Relaxed crystal structures

ZrTi2Cl6 (C2/m), relaxed in r2SCAN+U+rVV10:
{"group": "C2/m", "cell": {"a": 6.255, "b": 11.096, "c": 5.932, "beta": 91.27}, "sites": [["Zr", "2a", 0, 0, 0], ["Ti", "4g", 0, 0.3359, 0], ["Cl", "4i", 0.3413, 0, 0.748], ["Cl", "8j", 0.169, 0.172, 0.2468]]}

Ti2NbCl6 (P-31m), relaxed in r2SCAN+U+rVV10:
{"group": "P-31m", "cell": {"a": 6.311, "c": 5.886}, "sites": [["Ti", "2c", "1/3", "2/3", 0], ["Nb", "1a", 0, 0, 0], ["Cl", "6k", 0.3378, 0, 0.2471]]}

ScTi2Cl6 (C2), relaxed in r2SCAN+U+rVV10:
{"group": "C2", "cell": {"a": 6.367, "b": 10.645, "c": 5.965, "beta": 90.93}, "sites": [["Sc", "2a", 0, 0, 0], ["Ti", "2a", 0, 0.2949, 0], ["Ti", "2a", 0, 0.6516, 0], ["Cl", "4c", 0.1595, 0.82, 0.76], ["Cl", "4c", 0.1658, 0.4796, 0.7651], ["Cl", "4c", 0.1785, 0.1466, 0.7337]]}

ScTi3Cl8 (P2), relaxed in r2SCAN+U+rVV10:
{"group": "P2", "cell": {"a": 6.385, "b": 7.154, "c": 5.939, "beta": 90.88}, "sites": [["Sc", "1a", 0, 0, 0], ["Ti", "1a", 0, 0.4453, 0], ["Ti", "1c", 0.5, 0.229, 0], ["Ti", "1c", 0.5, 0.7189, 0], ["Cl", "2e", 0.1778, 0.2205, 0.7351], ["Cl", "2e", 0.1589, 0.7254, 0.7695], ["Cl", "2e", 0.3321, 0.9755, 0.2401], ["Cl", "2e", 0.3379, 0.4719, 0.2457]]}

ScTi5Cl12 (P1), relaxed in r2SCAN+U+rVV10:
{"group": "P1", "cell": {"a": 6.302, "b": 11.026, "c": 5.889, "alpha": 90.6, "beta": 89.79, "gamma": 91.02}, "sites": [["Sc", "1a", 0.032, 0.011, 0], ["Ti", "1a", 0.4727, 0.1545, -0.0059], ["Ti", "1a", 0.0003, 0.329, -0.0079], ["Ti", "1a", 0.501, 0.4963, -0.002], ["Ti", "1a", 0.0053, 0.6647, 0.0029], ["Ti", "1a", 0.5115, 0.8362, 0.0045], ["Cl", "1a", 0.3417, 0.9937, 0.2671], ["Cl", "1a", 0.8293, 0.1632, 0.2348], ["Cl", "1a", 0.3264, 0.3322, 0.2381], ["Cl", "1a", 0.8359, 0.4964, 0.2384], ["Cl", "1a", 0.3432, 0.6669, 0.2396], ["Cl", "1a", 0.851, 0.8382, 0.2392], ["Cl", "1a", 0.6852, -0.0039, 0.7586], ["Cl", "1a", 0.1599, 0.1692, 0.7275], ["Cl", "1a", 0.662, 0.3271, 0.7605], ["Cl", "1a", 0.1665, 0.4984, 0.7562], ["Cl", "1a", 0.6709, 0.6664, 0.7626], ["Cl", "1a", 0.1749, 0.835, 0.7622]]}

ScTi4Cl10 (P1), relaxed in r2SCAN+U+rVV10:
{"group": "P1", "cell": {"a": 6.279, "b": 9.633, "c": 5.909, "alpha": 90.58, "beta": 89.77, "gamma": 72.16}, "sites": [["Sc", "1a", 0.0254, 0.0132, 0], ["Ti", "1a", 0.3791, 0.1859, 0.9958], ["Ti", "1a", 0.8062, 0.3941, 0.9925], ["Ti", "1a", 0.2045, 0.5972, 0.0018], ["Ti", "1a", 0.6099, 0.8006, 0.005], ["Cl", "1a", 0.3462, 0.9914, 0.2664], ["Cl", "1a", 0.7317, 0.1963, 0.2352], ["Cl", "1a", 0.1288, 0.3996, 0.2405], ["Cl", "1a", 0.542, 0.5966, 0.2377], ["Cl", "1a", 0.9471, 0.8059, 0.2386], ["Cl", "1a", 0.6861, 0.9947, 0.7606], ["Cl", "1a", 0.0594, 0.2026, 0.727], ["Cl", "1a", 0.466, 0.3936, 0.7633], ["Cl", "1a", 0.8709, 0.5986, 0.7593], ["Cl", "1a", 0.2737, 0.8015, 0.762]]}

ScTi6Cl14 (P1), relaxed in r2SCAN+U+rVV10:
{"group": "P1", "cell": {"a": 6.313, "b": 13.223, "c": 5.876, "alpha": 90.44, "beta": 89.73, "gamma": 77.07}, "sites": [["Sc", "1a", 0.0273, 0.0094, 0], ["Ti", "1a", 0.4062, 0.1318, 0.9935], ["Ti", "1a", 0.8586, 0.281, 0.9907], ["Ti", "1a", 0.2864, 0.4245, 0.9972], ["Ti", "1a", 0.7197, 0.5679, -0.0007], ["Ti", "1a", 0.1505, 0.7138, 0.0028], ["Ti", "1a", 0.5829, 0.859, 0.0051], ["Cl", "1a", 0.3447, 0.994, 0.2668], ["Cl", "1a", 0.7586, 0.1393, 0.2346], ["Cl", "1a", 0.1827, 0.2837, 0.2372], ["Cl", "1a", 0.6216, 0.4242, 0.2364], ["Cl", "1a", 0.0545, 0.5701, 0.2399], ["Cl", "1a", 0.4878, 0.7138, 0.2407], ["Cl", "1a", 0.9208, 0.8614, 0.2397], ["Cl", "1a", 0.6875, 0.996, 0.7586], ["Cl", "1a", 0.0877, 0.1443, 0.7263], ["Cl", "1a", 0.5211, 0.2796, 0.7596], ["Cl", "1a", 0.9527, 0.4255, 0.7539], ["Cl", "1a", 0.3824, 0.5698, 0.7596], ["Cl", "1a", 0.8152, 0.7137, 0.7632], ["Cl", "1a", 0.2474, 0.8587, 0.7619]]}

TiCl2 (R-3m), relaxed in HSE06+D3:
{"group": "R-3m", "cell": {"a": 3.614, "c": 17.249}, "sites": [["Ti", "3a", 0, 0, 0], ["Cl", "6c", 0, 0, 0.2516]]}

ScTi8Cl18 (P1), relaxed in r2SCAN+U+rVV10:
{"group": "P1", "cell": {"a": 6.332, "b": 16.874, "c": 6.261, "alpha": 108.61, "beta": 99.45, "gamma": 79.9}, "sites": [["Sc", "1a", 0.0283, 0.0073, 0], ["Ti", "1a", 0.4215, 0.102, 0.9964], ["Ti", "1a", 0.889, 0.218, 0.9971], ["Ti", "1a", 0.3321, 0.3296, 1.0032], ["Ti", "1a", 0.7797, 0.4411, 1.0019], ["Ti", "1a", 0.2264, 0.5537, -0.0004], ["Ti", "1a", 0.6737, 0.665, -0.0026], ["Ti", "1a", 0.12, 0.7776, -0.0028], ["Ti", "1a", 0.5675, 0.8909, 0.0012], ["Cl", "1a", 0.3749, 0.0233, 0.2647], ["Cl", "1a", 0.802, 0.1332, 0.2365], ["Cl", "1a", 0.242, 0.2456, 0.2424], ["Cl", "1a", 0.6949, 0.3556, 0.2403], ["Cl", "1a", 0.1423, 0.4691, 0.2402], ["Cl", "1a", 0.5898, 0.5806, 0.2387], ["Cl", "1a", 0.0365, 0.6928, 0.2375], ["Cl", "1a", 0.4833, 0.8036, 0.2352], ["Cl", "1a", 0.9328, 0.917, 0.234], ["Cl", "1a", 0.6598, 0.9714, 0.7588], ["Cl", "1a", 0.0728, 0.0839, 0.7316], ["Cl", "1a", 0.5253, 0.1921, 0.7665], ["Cl", "1a", 0.9711, 0.3038, 0.7604], ["Cl", "1a", 0.4165, 0.4153, 0.7631], ["Cl", "1a", 0.863, 0.5267, 0.761], ["Cl", "1a", 0.3093, 0.6392, 0.7592], ["Cl", "1a", 0.757, 0.7518, 0.7606], ["Cl", "1a", 0.2043, 0.8651, 0.7584]]}

ScTi8Cl18 (P1), relaxed in r2SCAN+U+rVV10:
{"group": "P1", "cell": {"a": 6.345, "b": 16.875, "c": 5.851, "alpha": 90.4, "beta": 89.86, "gamma": 79.87}, "sites": [["Sc", "1a", 0.0283, 0.0073, 0], ["Ti", "1a", 0.4221, 0.1007, 0.9912], ["Ti", "1a", 0.8828, 0.2215, 0.9897], ["Ti", "1a", 0.3292, 0.3308, 0.9949], ["Ti", "1a", 0.7758, 0.4447, 0.9977], ["Ti", "1a", 0.225, 0.5537, -0.0008], ["Ti", "1a", 0.6721, 0.6673, 0.0011], ["Ti", "1a", 0.1194, 0.7778, 0.005], ["Ti", "1a", 0.5663, 0.8926, 0.0065], ["Cl", "1a", 0.342, 0.9962, 0.2706], ["Cl", "1a", 0.7732, 0.1092, 0.2321], ["Cl", "1a", 0.2139, 0.2195, 0.2314], ["Cl", "1a", 0.6624, 0.3328, 0.2351], ["Cl", "1a", 0.1098, 0.4427, 0.2382], ["Cl", "1a", 0.5561, 0.5567, 0.2408], ["Cl", "1a", 0.006, 0.6662, 0.2425], ["Cl", "1a", 0.4555, 0.7797, 0.2427], ["Cl", "1a", 0.9057, 0.8928, 0.2408], ["Cl", "1a", 0.6889, 0.9969, 0.7558], ["Cl", "1a", 0.0998, 0.1139, 0.7293], ["Cl", "1a", 0.5456, 0.2168, 0.7593], ["Cl", "1a", -0.0061, 0.3338, 0.7528], ["Cl", "1a", 0.4446, 0.4424, 0.7559], ["Cl", "1a", 0.8911, 0.5564, 0.7581], ["Cl", "1a", 0.3381, 0.6663, 0.7614], ["Cl", "1a", 0.7842, 0.7796, 0.7647], ["Cl", "1a", 0.2318, 0.8903, 0.763]]}

ScTi8Cl18 (P2/m), relaxed in r2SCAN+U+rVV10:
{"group": "P2/m", "cell": {"a": 6.392, "b": 33.119, "c": 5.849, "beta": 90.26}, "sites": [["Sc", "2i", 0, 0.0483, 0], ["Ti", "1d", 0.5, 0, 0], ["Ti", "2j", 0.5, 0.1081, 0], ["Ti", "2i", 0, 0.1645, 0], ["Ti", "2j", 0.5, 0.2196, 0], ["Ti", "2i", 0, 0.2758, 0], ["Ti", "2j", 0.5, 0.3322, 0], ["Ti", "2i", 0, 0.3878, 0], ["Ti", "2j", 0.5, 0.444, 0], ["Ti", "1b", 0, 0.5, 0], ["Cl", "2m", 0.8235, 0, 0.2703], ["Cl", "4o", 0.3239, 0.055, 0.2503], ["Cl", "4o", 0.8355, 0.1076, 0.2384], ["Cl", "4o", 0.3338, 0.1639, 0.2417], ["Cl", "4o", 0.8358, 0.22, 0.2408], ["Cl", "4o", 0.337, 0.2759, 0.2391], ["Cl", "4o", 0.8362, 0.3318, 0.2401], ["Cl", "4o", 0.3338, 0.3883, 0.2402], ["Cl", "4o", 0.8343, 0.4437, 0.2396], ["Cl", "2n", 0.3359, 0.5, 0.24]]}
